Relaxed point defects in MgCu2In2S5 (I-42d)

Each is one defect in a periodic cell, named by the atoms that it adds and removes. Nearby atoms may have rearranged, and its site needn't be the most stable one. Unless it was free, the lattice is the bulk crystal's, which may come from another functional.

S in place of one Mg atom (Cu32In32Mg15S81, charge -2), loosely relaxed in r2SCAN+rVV10:
160
Lattice="11.0659 0 0 5.533 11.0659 0 2.7665 -2.7665 27.7555" pbc="T T T"
Mg 5.514 0.047 0.042
Mg 2.738 2.742 0.036
Mg 8.282 8.245 0.009
Mg 11.031 5.431 0.054
Mg 13.781 8.328 0.054
S 9.706 3.98 1.397
S 6.825 6.927 1.438
S 9.722 9.591 1.443
S 1.28 1.427 1.476
S 6.767 1.446 1.51
S 4.13 4.083 1.514
S 12.321 6.979 1.463
S 15.276 9.615 1.47
In 8.339 5.425 2.726
In 2.745 -0.021 2.808
In 8.258 0.057 2.77
Cu 5.456 2.721 2.841
Cu 11.052 2.832 2.793
In 13.769 5.545 2.845
Cu 5.528 8.267 2.795
Cu 11.026 8.3 2.841
S 4.085 1.518 4.241
S 9.681 1.544 4.2
S 6.885 3.983 4.191
S 12.416 3.996 4.244
S 9.625 7.049 4.19
S 15.193 7.076 4.208
S 6.893 9.506 4.202
S 12.446 9.523 4.198
In 5.524 -0.011 5.534
In 11.04 -0.003 5.533
Cu 8.282 2.768 5.541
In 5.533 5.532 5.526
Cu 2.732 2.771 5.6
In 11.015 5.547 5.55
Cu 8.282 8.293 5.566
Cu 13.814 8.304 5.57
S 7.059 1.38 6.941
S 3.987 4.159 6.947
S 12.584 6.911 6.949
S 9.514 9.679 6.949
S 12.578 1.367 6.962
S 9.494 4.148 6.956
S 7.057 6.911 6.956
S 15.045 9.685 6.956
Cu 2.761 -0.004 8.314
Cu 8.288 0.009 8.313
In 5.527 2.769 8.294
In 11.046 2.77 8.298
Cu 8.287 5.539 8.325
Cu 13.825 5.541 8.308
In 5.524 8.303 8.301
In 11.058 8.304 8.304
S 4.149 1.228 9.693
S 9.675 1.228 9.702
S 6.904 4.304 9.703
S 12.441 4.306 9.691
S 9.682 6.762 9.702
S 15.21 6.762 9.699
S 6.908 9.838 9.701
S 12.44 9.842 9.699
In 13.832 2.769 11.046
Cu 5.53 0.009 11.072
Cu 11.065 0.009 11.072
In 8.296 2.77 11.057
Cu 5.529 5.542 11.074
Cu 11.068 5.537 11.071
In 8.297 8.302 11.056
In 13.827 8.304 11.054
S 6.851 1.316 12.457
S 12.391 1.317 12.453
S 4.219 4.213 12.451
S 9.758 4.212 12.453
S 6.855 6.847 12.457
S 12.385 6.849 12.456
S 9.756 9.746 12.454
S 15.289 9.745 12.451
Mg 2.777 0.001 13.889
Mg 8.312 0.001 13.886
Mg 5.538 2.769 13.888
Mg 11.082 2.77 13.889
Mg 8.314 5.533 13.89
Mg 13.842 5.534 13.889
Mg 11.073 8.299 13.893
Mg 16.609 8.301 13.889
S 6.998 -1.452 15.319
S 12.532 -1.455 15.325
S 4.099 1.447 15.324
S 9.644 1.439 15.318
S 7.002 4.075 15.319
S 12.534 4.08 15.328
S 9.64 6.968 15.33
S 15.171 6.974 15.322
In 5.553 0.002 16.723
In 11.089 -0.003 16.733
Cu 8.331 2.762 16.686
Cu 13.851 2.762 16.704
In 5.556 5.524 16.722
In 11.092 5.524 16.74
Cu 8.317 8.287 16.695
Cu 13.855 8.3 16.689
S 4.014 -1.391 18.066
S 9.555 -1.401 18.078
S 7.112 1.376 18.063
S 12.621 1.384 18.086
S 9.556 4.125 18.082
S 15.101 4.132 18.08
S 7.096 6.904 18.079
S 12.639 6.92 18.075
Cu 13.891 5.544 19.446
Cu 8.338 -0.002 19.457
Cu 13.839 -0.023 19.456
In 5.592 2.758 19.475
In 11.086 2.756 19.506
Cu 8.311 5.496 19.457
In 11.105 8.317 19.466
In 16.629 8.289 19.479
S 6.956 -1.224 20.825
S 12.475 -1.248 20.842
S 4.188 1.208 20.785
S 9.702 1.21 20.849
S 12.518 4.301 20.805
S 9.694 6.78 20.774
S 15.242 6.767 20.844
S 6.977 4.26 20.851
Cu 11.165 5.63 22.098
Cu 5.531 -0.019 22.198
Cu 11.079 -0.021 22.227
In 13.918 2.763 22.21
Cu 16.649 5.52 22.184
In 8.324 2.702 22.326
In 8.313 8.255 22.253
In 13.882 8.339 22.258
S 9.873 4.294 23.433
S 12.407 1.357 23.514
S 4.314 -1.408 23.559
S 9.88 -1.374 23.635
S 6.747 1.297 23.598
S 15.429 4.152 23.576
S 12.341 6.919 23.57
S 17.847 6.871 23.595
Cu 11.409 3.013 24.686
Cu 11.003 8.219 24.941
In 13.819 -0.084 25.032
Cu 5.564 2.729 24.957
In 8.282 5.431 25.007
In 13.92 5.575 24.966
Cu 16.739 8.319 25.001
In 8.34 -0.054 25.119
S 9.594 2.16 25.655
S 6.731 -1.536 26.329
S 15.293 1.436 26.325
S 12.493 4.129 26.335
S 9.72 6.926 26.342
S 15.307 7.056 26.344
S 12.359 -1.398 26.387
S 6.767 4.069 26.402
S 9.676 0.584 27.206
Mg 13.776 -2.747 27.729
Mg 8.322 2.625 27.748

S in place of one Mg atom (Cu32In32Mg15S81, charge -1, atomic moments summing to 0.8 μB), loosely relaxed in r2SCAN+rVV10:
160
Lattice="11.0659 0 0 5.533 11.0659 0 2.7665 -2.7665 27.7555" pbc="T T T"
Mg 2.735 2.748 0.036
Mg 5.564 5.422 0.035
Mg 8.276 8.264 0.019
Mg 5.525 0.026 0.06
Mg 11.027 5.431 0.053
Mg 13.791 8.315 0.054
S 9.69 3.981 1.395
S 9.722 9.59 1.45
S 1.282 1.423 1.464
S 6.776 1.453 1.498
S 4.149 4.07 1.502
S 6.838 6.94 1.452
S 12.322 6.97 1.452
S 15.274 9.611 1.468
In 2.742 -0.025 2.821
In 8.261 0.056 2.772
Cu 5.466 2.712 2.849
Cu 11.032 2.815 2.783
In 8.337 5.435 2.758
In 13.781 5.544 2.837
Cu 5.525 8.272 2.805
Cu 11.037 8.296 2.839
S 4.087 1.514 4.238
S 9.676 1.536 4.208
S 6.884 3.981 4.192
S 12.403 3.999 4.218
S 9.637 7.051 4.19
S 15.19 7.072 4.204
S 6.894 9.503 4.208
S 12.447 9.528 4.189
In 5.524 -0.015 5.544
In 11.04 -0.01 5.549
In 5.529 5.53 5.538
Cu 2.716 2.772 5.585
Cu 8.278 2.767 5.551
In 11.019 5.548 5.567
Cu 8.285 8.285 5.573
Cu 13.812 8.308 5.568
S 7.058 1.375 6.94
S 3.976 4.154 6.935
S 12.588 6.912 6.943
S 9.514 9.675 6.946
S 12.578 1.367 6.958
S 9.499 4.146 6.953
S 7.055 6.907 6.955
S 15.042 9.68 6.956
Cu 2.761 -0.007 8.314
Cu 8.287 0.005 8.316
In 5.519 2.766 8.295
In 11.047 2.768 8.31
Cu 8.288 5.534 8.325
Cu 13.825 5.539 8.309
In 5.523 8.3 8.312
In 11.058 8.299 8.311
S 4.147 1.225 9.691
S 9.675 1.224 9.7
S 6.9 4.3 9.694
S 12.441 4.305 9.689
S 9.681 6.758 9.699
S 15.209 6.758 9.697
S 6.908 9.836 9.698
S 12.44 9.837 9.697
Cu 5.529 0.005 11.071
Cu 11.065 0.005 11.072
In 8.293 2.767 11.057
In 13.831 2.768 11.051
Cu 5.53 5.537 11.073
Cu 11.066 5.534 11.071
In 8.297 8.3 11.057
In 13.829 8.3 11.057
S 4.219 4.212 12.45
S 9.755 4.21 12.45
S 15.288 9.743 12.449
S 6.85 1.313 12.455
S 12.388 1.315 12.45
S 6.853 6.846 12.454
S 12.384 6.847 12.455
S 9.755 9.744 12.451
Mg 2.776 0.001 13.887
Mg 8.312 0.001 13.886
Mg 5.539 2.768 13.887
Mg 11.079 2.768 13.887
Mg 8.313 5.533 13.887
Mg 13.842 5.533 13.888
Mg 11.072 8.299 13.891
Mg 16.608 8.301 13.887
S 6.999 -1.454 15.322
S 12.532 -1.456 15.326
S 4.097 1.447 15.326
S 9.641 1.441 15.323
S 7 4.076 15.322
S 12.533 4.079 15.329
S 9.636 6.972 15.331
S 15.168 6.977 15.325
In 5.553 0 16.715
In 11.089 -0.004 16.723
Cu 8.328 2.764 16.688
Cu 13.851 2.763 16.703
In 5.555 5.528 16.716
In 11.089 5.529 16.73
Cu 8.318 8.291 16.696
Cu 13.856 8.302 16.691
S 4.016 -1.39 18.07
S 9.555 -1.396 18.081
S 7.108 1.376 18.066
S 12.624 1.383 18.088
S 9.555 4.131 18.082
S 15.095 4.137 18.081
S 7.097 6.906 18.081
S 12.637 6.92 18.077
Cu 13.886 5.546 19.447
Cu 8.334 -0.001 19.457
Cu 13.847 -0.018 19.457
In 5.583 2.76 19.458
In 11.085 2.76 19.486
Cu 8.314 5.505 19.456
In 11.105 8.318 19.454
In 16.629 8.291 19.467
S 6.95 -1.22 20.832
S 12.479 -1.247 20.841
S 4.192 1.207 20.799
S 9.706 1.211 20.845
S 6.967 4.268 20.844
S 12.514 4.299 20.81
S 9.698 6.778 20.785
S 15.244 6.765 20.843
Cu 11.158 5.62 22.111
Cu 5.544 -0.009 22.215
Cu 11.087 -0.017 22.218
In 13.921 2.767 22.195
Cu 16.643 5.52 22.186
In 8.319 8.266 22.245
In 13.88 8.332 22.235
In 8.309 2.705 22.277
S 9.849 4.293 23.438
S 12.395 1.36 23.523
S 4.314 -1.397 23.572
S 9.897 -1.387 23.62
S 6.766 1.312 23.615
S 15.426 4.148 23.582
S 12.342 6.923 23.577
S 17.847 6.877 23.588
Cu 11.371 3.02 24.677
Cu 11.026 8.244 24.948
In 13.816 -0.086 25.036
Cu 5.56 2.734 24.965
In 8.274 5.469 25.013
In 13.915 5.568 24.959
Cu 16.73 8.305 25.005
In 8.356 -0.084 25.072
S 9.583 2.145 25.672
S 6.774 -1.514 26.343
S 15.286 1.437 26.328
S 12.462 4.117 26.336
S 9.731 6.95 26.344
S 15.303 7.037 26.346
S 12.343 -1.405 26.386
S 6.79 4.064 26.4
S 9.767 0.628 27.2
Mg 13.768 -2.75 27.736

S in place of one In atom (Cu32In31Mg16S81, charge +1), loosely relaxed in r2SCAN+rVV10:
160
Lattice="11.0659 0 0 5.533 11.0659 0 2.7665 -2.7665 27.7555" pbc="T T T"
Mg 2.767 2.762 0.005
Mg 11.069 5.528 0.003
Mg 8.3 8.302 0.005
Mg 5.534 11.063 0
Mg 11.058 11.062 0.003
S 1.315 1.443 1.445
S 6.847 1.453 1.434
S 4.219 4.08 1.445
S 6.848 6.973 1.435
S 12.378 6.989 1.439
S 15.292 9.61 1.444
S 9.757 4.071 1.456
S 9.738 9.627 1.451
In 8.264 -0.034 2.796
Cu 5.534 2.759 2.806
Cu 11.088 2.763 2.832
In 8.303 5.539 2.822
In 13.839 5.544 2.814
Cu 5.577 8.313 2.83
Cu 11.075 8.316 2.802
In 2.763 0.005 2.852
S 4.159 1.55 4.199
S 9.715 1.535 4.183
S 6.938 3.972 4.182
S 12.459 4.019 4.206
S 9.68 7.099 4.178
S 15.225 7.069 4.195
S 6.893 9.536 4.214
S 12.449 9.524 4.209
S 10.809 -0.005 5.207
Cu 8.302 8.335 5.538
In 5.525 0.003 5.572
Cu 2.735 2.753 5.627
Cu 8.324 2.757 5.56
In 5.548 5.527 5.559
In 11.048 5.546 5.568
Cu 13.854 8.293 5.618
S 7.072 1.382 6.942
S 12.681 1.375 6.937
S 9.546 4.136 6.944
S 3.994 4.168 6.938
S 7.075 6.924 6.926
S 12.602 6.889 6.944
S 9.541 9.685 6.957
S 14.973 9.679 6.956
Cu 8.316 -0.032 8.337
Cu 2.731 0.058 8.328
In 11.117 2.712 8.272
In 5.532 2.78 8.308
Cu 8.303 5.537 8.296
Cu 13.844 5.53 8.346
In 11.08 8.289 8.317
In 5.533 8.36 8.264
S 4.152 1.24 9.683
S 9.697 1.235 9.682
S 6.916 4.318 9.673
S 12.443 4.302 9.672
S 9.69 6.748 9.679
S 15.247 6.776 9.657
S 6.924 9.837 9.703
S 12.45 9.828 9.695
In 8.308 2.777 11.045
Cu 5.53 0.007 11.056
Cu 11.067 0.006 11.063
In 13.824 2.785 11.063
Cu 11.069 5.514 11.059
Cu 5.539 5.556 11.054
In 8.309 8.286 11.057
In 13.856 8.286 11.057
S 6.844 1.323 12.421
S 12.386 1.32 12.438
S 4.228 4.232 12.426
S 9.753 4.216 12.441
S 6.851 6.848 12.443
S 12.387 6.839 12.425
S 9.764 9.745 12.43
S 15.292 9.752 12.438
Mg 2.775 -0.003 13.872
Mg 8.297 0.003 13.869
Mg 5.534 2.773 13.871
Mg 11.067 2.764 13.88
Mg 8.302 5.531 13.886
Mg 13.838 5.533 13.879
Mg 11.076 8.292 13.873
Mg 16.602 8.303 13.881
S 6.987 -1.452 15.311
S 12.524 -1.452 15.315
S 9.615 1.449 15.314
S 4.087 1.453 15.309
S 6.983 4.078 15.318
S 12.52 4.08 15.314
S 9.623 6.985 15.316
S 15.153 6.986 15.317
In 5.537 0.001 16.7
In 11.07 -0.001 16.701
Cu 8.303 2.764 16.686
Cu 13.837 2.764 16.682
In 5.535 5.532 16.707
In 11.072 5.531 16.705
Cu 8.305 8.298 16.685
Cu 13.835 8.3 16.684
S 3.997 -1.384 18.069
S 9.529 -1.385 18.069
S 7.076 1.384 18.072
S 12.609 1.386 18.069
S 9.53 4.147 18.07
S 15.06 4.146 18.071
S 7.076 6.92 18.071
S 12.609 6.92 18.071
Cu 8.301 -0.003 19.447
Cu 13.836 -0.001 19.445
In 5.535 2.765 19.446
In 11.067 2.763 19.447
Cu 8.301 5.53 19.446
Cu 13.834 5.531 19.447
In 11.067 8.3 19.446
In 16.599 8.299 19.447
S 6.919 -1.228 20.822
S 12.452 -1.226 20.818
S 4.151 1.224 20.821
S 9.682 1.225 20.821
S 6.918 4.305 20.82
S 12.45 4.304 20.82
S 9.684 6.758 20.818
S 15.217 6.757 20.82
Cu 5.535 0 22.192
Cu 11.068 -0.001 22.19
In 8.3 2.766 22.195
In 13.832 2.764 22.194
Cu 11.067 5.533 22.19
Cu 16.6 5.531 22.191
In 8.299 8.297 22.192
In 13.834 8.295 22.194
S 4.311 -1.389 23.567
S 9.844 -1.387 23.568
S 6.756 1.385 23.571
S 12.29 1.383 23.571
S 9.843 4.148 23.57
S 15.375 4.145 23.57
S 12.29 6.915 23.571
S 17.822 6.917 23.569
In 8.3 -0.003 24.929
In 13.835 -0.004 24.928
In 8.299 5.531 24.931
In 13.832 5.528 24.934
Cu 5.531 2.764 24.954
Cu 11.067 2.767 24.95
Cu 11.066 8.297 24.95
Cu 16.598 8.298 24.951
S 6.848 -1.453 26.323
S 12.386 -1.455 26.323
S 9.751 1.45 26.321
S 15.283 1.447 26.326
S 6.849 4.08 26.324
S 12.382 4.077 26.33
S 9.749 6.983 26.323
S 15.279 6.988 26.323
Mg 8.295 2.756 27.75
Mg 11.071 0 27.752
Mg 16.599 5.536 27.753

Cu in place of one S atom (Cu33In32Mg16S79, charge +1), relaxed in r2SCAN+rVV10:
160
Lattice="11.0659 0 0 5.533 11.0659 0 2.7665 -2.7665 27.7555" pbc="T T T"
Mg 5.532 0.002 0.018
Mg 8.279 2.757 0.013
Mg 5.533 5.542 0.001
S 1.3 1.453 1.436
S 12.361 6.998 1.427
S 15.28 9.62 1.441
S 6.848 1.437 1.494
S 4.215 4.083 1.45
S 9.737 4.082 1.453
S 6.842 6.997 1.466
S 9.737 9.611 1.453
In 2.697 -0.051 2.798
Cu 11.031 2.74 2.802
Cu 5.508 2.759 2.828
In 8.281 5.522 2.829
In 13.828 5.568 2.782
Cu 5.52 8.312 2.814
Cu 11.057 8.296 2.81
In 8.346 0.002 2.862
S 4.115 1.486 4.198
S 9.722 1.538 4.245
S 6.9 3.974 4.214
S 12.417 4.023 4.159
S 9.675 7.068 4.192
S 15.202 7.078 4.2
S 12.445 9.521 4.189
S 6.852 9.555 4.239
Cu 2.988 3.033 5.33
In 5.516 5.532 5.55
Cu 8.242 8.27 5.516
In 5.569 -0.007 5.567
Cu 8.332 2.784 5.576
In 11.05 5.552 5.589
Cu 13.848 8.329 5.573
In 11.208 0.161 5.733
S 7.082 1.386 6.935
S 7.065 6.887 6.938
S 12.611 6.948 6.937
S 9.493 9.662 6.887
S 15.1 9.72 6.914
Cu 2.091 1.386 6.953
S 9.569 4.128 6.966
S 3.953 4.157 6.989
In 11.199 2.611 8.148
Cu 8.323 -0.006 8.3
In 5.572 2.771 8.312
Cu 8.303 5.511 8.304
In 5.509 8.286 8.291
In 11.062 8.297 8.33
Cu 13.786 5.568 8.363
Cu 2.995 -0.281 8.549
S 9.715 1.234 9.634
S 12.395 4.276 9.634
S 4.115 1.277 9.675
S 6.909 4.313 9.686
S 9.666 6.762 9.674
S 15.206 6.768 9.688
S 6.875 9.818 9.715
S 12.438 9.86 9.664
Cu 5.509 0.011 11.046
In 8.343 2.769 11.019
Cu 11.056 5.517 11.042
Cu 11.029 0.033 11.074
In 13.768 2.814 11.082
Cu 5.525 5.541 11.065
In 8.294 8.277 11.091
In 13.816 8.315 11.056
S 6.848 1.332 12.385
S 12.365 1.315 12.442
S 4.205 4.224 12.423
S 9.751 4.216 12.436
S 6.83 6.842 12.446
S 12.368 6.837 12.407
S 9.75 9.754 12.427
S 15.27 9.756 12.429
Mg 2.765 0.005 13.888
Mg 8.277 0.011 13.867
Mg 5.532 2.766 13.86
Mg 11.054 2.766 13.899
Mg 8.292 5.526 13.89
Mg 13.823 5.538 13.883
Mg 11.063 8.292 13.877
Mg 16.584 8.309 13.887
S 6.977 -1.451 15.3
S 12.511 -1.448 15.309
S 9.601 1.445 15.309
S 4.09 1.455 15.305
S 6.971 4.075 15.307
S 12.513 4.085 15.313
S 9.614 6.982 15.308
S 15.143 6.983 15.31
In 5.532 -0.001 16.71
In 11.058 -0.001 16.709
Cu 8.294 2.767 16.683
Cu 13.834 2.765 16.681
In 5.529 5.531 16.711
In 11.064 5.536 16.715
Cu 8.297 8.299 16.68
Cu 13.828 8.303 16.68
S 3.989 -1.388 18.063
S 9.521 -1.39 18.067
S 7.071 1.387 18.067
S 12.603 1.387 18.061
S 9.521 4.145 18.065
S 15.055 4.145 18.067
S 7.072 6.919 18.064
S 12.605 6.925 18.067
Cu 8.297 -0.001 19.437
Cu 13.831 0 19.434
In 5.529 2.765 19.449
In 11.064 2.766 19.447
Cu 8.297 5.532 19.437
Cu 13.831 5.535 19.438
In 11.062 8.302 19.448
In 16.598 8.298 19.447
S 6.915 -1.222 20.816
S 12.451 -1.224 20.812
S 4.144 1.221 20.816
S 9.679 1.221 20.813
S 6.916 4.308 20.816
S 12.451 4.309 20.815
S 9.677 6.756 20.815
S 15.212 6.757 20.815
Cu 5.529 -0.002 22.187
Cu 11.065 -0.002 22.181
In 8.296 2.762 22.188
In 13.83 2.766 22.192
Cu 11.063 5.531 22.183
Cu 16.597 5.532 22.184
In 8.297 8.299 22.191
In 13.831 8.3 22.189
S 4.307 -1.387 23.571
S 9.841 -1.385 23.563
S 6.753 1.385 23.568
S 12.285 1.383 23.564
S 9.84 4.143 23.564
S 15.374 4.148 23.567
S 12.285 6.919 23.563
S 17.818 6.918 23.566
In 8.299 0 24.923
In 13.824 -0.001 24.925
Cu 5.53 2.765 24.947
Cu 11.058 2.758 24.945
In 8.297 5.53 24.919
In 13.828 5.534 24.921
Cu 11.067 8.299 24.948
Cu 16.593 8.298 24.944
S 6.856 -1.455 26.329
S 12.367 -1.445 26.325
S 9.743 1.449 26.333
S 15.276 1.449 26.325
S 6.849 4.083 26.325
S 12.377 4.079 26.318
S 9.744 6.981 26.321
S 15.268 6.992 26.324
Mg 13.822 -2.765 27.736
Mg 5.532 -0.003 27.745
Mg 13.817 2.759 27.746
Mg 11.062 5.528 27.745
Mg 16.593 5.544 27.738

Cu in place of one S atom (Cu33In32Mg16S79, charge -1), loosely relaxed in r2SCAN+rVV10:
160
Lattice="11.0659 0 0 5.533 11.0659 0 2.7665 -2.7665 27.7555" pbc="T T T"
Mg 5.546 -0.003 0.026
Mg 2.753 2.733 0.014
Mg 8.287 2.746 0.026
Mg 11.043 5.507 0.01
Mg 8.295 8.278 0.001
Mg 13.808 8.286 -0.001
Mg 16.584 11.049 0.012
S 1.312 1.415 1.439
S 4.199 4.059 1.437
S 9.742 4.058 1.447
S 6.858 6.893 1.371
S 12.362 6.963 1.422
S 9.754 9.598 1.41
S 15.244 9.606 1.412
S 6.87 1.419 1.468
Cu 5.457 8.173 2.676
In 2.709 -0.101 2.845
Cu 11.005 2.676 2.817
Cu 5.542 2.757 2.809
In 13.799 5.512 2.823
Cu 11.046 8.278 2.8
In 8.359 0.002 2.915
In 8.285 5.504 2.85
S 6.883 9.321 4.016
S 4.147 1.485 4.151
S 6.908 3.964 4.221
S 12.393 3.968 4.164
S 9.699 7.028 4.186
S 15.189 7.042 4.168
S 12.42 9.511 4.177
S 9.743 1.464 4.276
Cu 2.997 3.01 5.324
Cu 8.253 8.259 5.512
Cu 13.849 8.327 5.547
In 5.545 -0.01 5.577
Cu 8.37 2.773 5.577
In 5.531 5.545 5.571
In 11.02 5.485 5.627
In 11.477 0.007 5.669
S 7.071 1.385 6.933
S 12.613 6.917 6.912
S 9.506 9.632 6.901
S 15.083 9.732 6.856
Cu 2.009 1.411 6.969
S 9.533 4.132 7.018
S 3.955 4.175 6.974
S 7.063 6.919 6.957
In 11.418 2.774 8.234
Cu 8.354 0 8.292
In 5.55 2.774 8.298
Cu 8.294 5.53 8.331
In 11.08 8.276 8.309
In 5.476 8.352 8.251
Cu 13.785 5.563 8.362
Cu 2.991 -0.263 8.538
S 9.712 1.303 9.615
S 4.129 1.279 9.703
S 6.877 4.326 9.7
S 9.654 6.793 9.707
S 15.223 6.806 9.687
S 6.852 9.865 9.71
S 12.442 9.867 9.653
S 12.414 4.525 9.865
Cu 5.528 0.012 11.049
In 8.335 2.768 10.983
In 13.77 2.869 11.028
In 8.265 8.327 11.049
In 13.818 8.333 11.031
Cu 10.995 0.094 11.056
Cu 5.503 5.561 11.074
Cu 10.982 5.663 11.204
S 6.849 1.34 12.415
S 12.374 1.353 12.434
S 9.73 9.775 12.438
S 15.273 9.776 12.435
S 4.217 4.232 12.464
S 9.703 4.228 12.469
S 6.829 6.874 12.451
S 12.39 6.944 12.509
Mg 2.75 0.036 13.859
Mg 8.282 0.022 13.854
Mg 5.536 2.771 13.858
Mg 11.05 2.785 13.863
Mg 8.271 5.551 13.881
Mg 13.828 5.554 13.874
Mg 16.579 8.327 13.869
Mg 11.037 8.355 13.903
S 6.983 -1.421 15.333
S 12.516 -1.436 15.311
S 4.081 1.465 15.316
S 9.607 1.46 15.314
S 6.974 4.083 15.327
S 12.511 4.09 15.316
S 9.603 6.996 15.323
S 15.148 7 15.325
In 5.528 0.023 16.704
In 11.058 0.009 16.69
Cu 8.299 2.77 16.687
Cu 13.828 2.773 16.682
In 5.526 5.538 16.696
In 11.062 5.542 16.691
Cu 8.289 8.311 16.685
Cu 13.828 8.309 16.686
S 3.991 -1.378 18.067
S 9.527 -1.379 18.071
S 7.072 1.396 18.08
S 12.6 1.389 18.065
S 9.527 4.154 18.068
S 15.055 4.152 18.07
S 7.068 6.922 18.069
S 12.601 6.924 18.067
Cu 8.298 0.001 19.441
Cu 13.828 0.005 19.436
In 5.528 2.775 19.447
In 11.063 2.769 19.439
Cu 8.298 5.536 19.437
Cu 13.826 5.534 19.437
In 11.059 8.302 19.438
In 16.597 8.303 19.443
S 6.915 -1.228 20.813
S 12.454 -1.226 20.815
S 4.144 1.227 20.814
S 9.68 1.227 20.816
S 6.92 4.309 20.818
S 12.449 4.305 20.816
S 9.679 6.76 20.814
S 15.213 6.756 20.81
Cu 5.527 -0.005 22.182
Cu 11.064 -0.003 22.181
In 8.293 2.761 22.199
In 13.826 2.763 22.197
Cu 11.06 5.528 22.184
Cu 16.596 5.532 22.185
In 8.298 8.296 22.198
In 13.825 8.288 22.189
S 9.838 -1.396 23.549
S 4.304 -1.387 23.565
S 6.753 1.373 23.563
S 12.289 1.375 23.561
S 9.835 4.144 23.563
S 15.369 4.146 23.56
S 12.285 6.911 23.561
S 17.823 6.911 23.563
In 8.293 -0.023 24.928
In 13.824 -0.009 24.942
Cu 5.518 2.752 24.941
Cu 11.055 2.752 24.941
In 8.292 5.524 24.942
In 13.824 5.526 24.938
Cu 11.06 8.292 24.947
Cu 16.595 8.295 24.941
S 6.852 -1.469 26.319
S 12.373 -1.461 26.316
S 9.747 1.419 26.303
S 15.278 1.437 26.323
S 6.834 4.068 26.309
S 12.378 4.062 26.305
S 9.742 6.975 26.317
S 15.273 6.982 26.306
Mg 8.272 2.715 27.731

Cu in place of one Mg atom (Cu33In32Mg15S80, charge -1), relaxed in r2SCAN+rVV10:
160
Lattice="11.0659 0 0 5.533 11.0659 0 2.7665 -2.7665 27.7555" pbc="T T T"
Mg 5.533 -0.001 0.011
Mg 2.71 2.724 0.008
Mg 13.892 8.338 0.006
Cu 5.538 11.064 0.002
S 1.239 1.39 1.37
S 6.856 1.446 1.444
S 4.202 4.06 1.421
S 9.765 4.086 1.433
S 6.835 6.979 1.432
S 12.4 7.003 1.42
S 9.743 9.619 1.446
S 15.362 9.675 1.367
In 2.708 0.031 2.761
In 8.358 -0.033 2.761
Cu 11.092 2.734 2.764
Cu 5.53 2.762 2.797
In 8.3 5.532 2.793
In 13.833 5.531 2.798
Cu 5.504 8.329 2.765
Cu 11.073 8.302 2.796
S 4.139 1.532 4.17
S 9.688 1.539 4.176
S 6.913 3.998 4.176
S 12.444 3.989 4.167
S 9.688 7.068 4.175
S 15.221 7.076 4.169
S 6.912 9.523 4.176
S 12.461 9.532 4.172
In 5.535 0 5.517
In 11.067 0 5.529
Cu 2.766 2.768 5.537
Cu 8.3 2.762 5.536
In 5.531 5.537 5.536
In 11.068 5.526 5.536
Cu 8.302 8.302 5.536
Cu 13.834 8.297 5.539
S 7.072 1.38 6.921
S 12.608 1.383 6.926
S 9.523 4.148 6.925
S 3.99 4.15 6.925
S 7.077 6.917 6.924
S 12.609 6.913 6.925
S 9.529 9.686 6.921
S 15.058 9.682 6.926
Cu 2.768 -0.002 8.295
Cu 8.297 0 8.295
In 5.535 2.764 8.287
In 11.066 2.765 8.29
Cu 8.299 5.532 8.296
Cu 13.833 5.532 8.299
In 5.536 8.3 8.29
In 11.067 8.302 8.286
S 4.153 1.226 9.679
S 9.684 1.225 9.678
S 6.912 4.306 9.679
S 12.445 4.306 9.681
S 9.688 6.76 9.677
S 15.221 6.758 9.68
S 6.915 9.84 9.681
S 12.446 9.84 9.681
In 8.299 2.766 11.041
In 13.832 2.766 11.043
In 8.302 8.298 11.041
In 13.834 8.299 11.042
Cu 5.533 0.001 11.064
Cu 11.066 0.001 11.062
Cu 5.534 5.532 11.064
Cu 11.064 5.534 11.063
S 6.85 1.319 12.44
S 12.383 1.318 12.441
S 4.217 4.213 12.441
S 9.749 4.214 12.439
S 6.851 6.852 12.439
S 12.383 6.852 12.439
S 9.75 9.746 12.44
S 15.284 9.747 12.44
Mg 2.767 -0.001 13.878
Mg 8.3 -0.001 13.878
Mg 5.534 2.766 13.88
Mg 11.066 2.767 13.879
Mg 8.3 5.533 13.878
Mg 13.832 5.532 13.878
Mg 11.066 8.298 13.88
Mg 16.6 8.299 13.879
S 6.982 -1.45 15.317
S 12.515 -1.45 15.318
S 4.085 1.448 15.318
S 9.618 1.449 15.317
S 6.982 4.084 15.318
S 12.515 4.083 15.318
S 9.618 6.981 15.318
S 15.151 6.982 15.317
In 5.534 -0.001 16.716
In 11.067 0 16.717
Cu 8.302 2.767 16.689
Cu 13.834 2.766 16.689
In 5.534 5.534 16.717
In 11.067 5.532 16.718
Cu 8.301 8.299 16.689
Cu 13.834 8.298 16.689
S 3.996 -1.389 18.075
S 9.528 -1.388 18.076
S 7.073 1.389 18.074
S 12.605 1.389 18.074
S 9.529 4.144 18.077
S 15.061 4.145 18.075
S 7.072 6.922 18.074
S 12.606 6.921 18.076
Cu 13.832 -0.001 19.45
Cu 8.303 0.003 19.452
In 5.535 2.767 19.469
In 11.068 2.766 19.471
Cu 8.3 5.534 19.451
Cu 13.833 5.531 19.452
In 11.067 8.298 19.471
In 16.6 8.299 19.47
S 6.925 -1.226 20.826
S 12.453 -1.225 20.828
S 4.146 1.226 20.825
S 9.677 1.23 20.832
S 6.921 4.308 20.828
S 12.458 4.303 20.831
S 9.679 6.759 20.828
S 15.212 6.759 20.828
Cu 5.534 0 22.199
Cu 11.065 0.001 22.206
In 8.304 2.778 22.234
In 13.828 2.752 22.233
Cu 11.068 5.531 22.203
Cu 16.602 5.535 22.205
In 8.299 8.299 22.231
In 13.835 8.299 22.23
S 4.309 -1.378 23.574
S 9.849 -1.388 23.583
S 6.766 1.378 23.575
S 12.297 1.368 23.59
S 9.838 4.162 23.587
S 15.367 4.153 23.575
S 12.286 6.919 23.58
S 17.825 6.914 23.578
Cu 5.534 2.766 24.949
In 13.802 -0.059 25.002
In 8.305 -0.006 24.961
Cu 11.066 2.764 24.955
In 13.828 5.538 24.961
In 8.333 5.591 24.999
Cu 11.029 8.273 24.971
Cu 16.634 8.325 24.984
S 6.845 -1.459 26.32
S 9.773 1.431 26.336
S 15.276 1.453 26.313
S 6.86 4.079 26.311
S 12.36 4.099 26.335
S 15.286 6.99 26.323
S 12.445 -1.534 26.388
S 9.693 7.066 26.386
Mg 11.115 -0.056 27.749
Mg 8.297 2.75 27.749
Mg 13.836 2.78 27.749
Mg 11.02 5.587 27.749
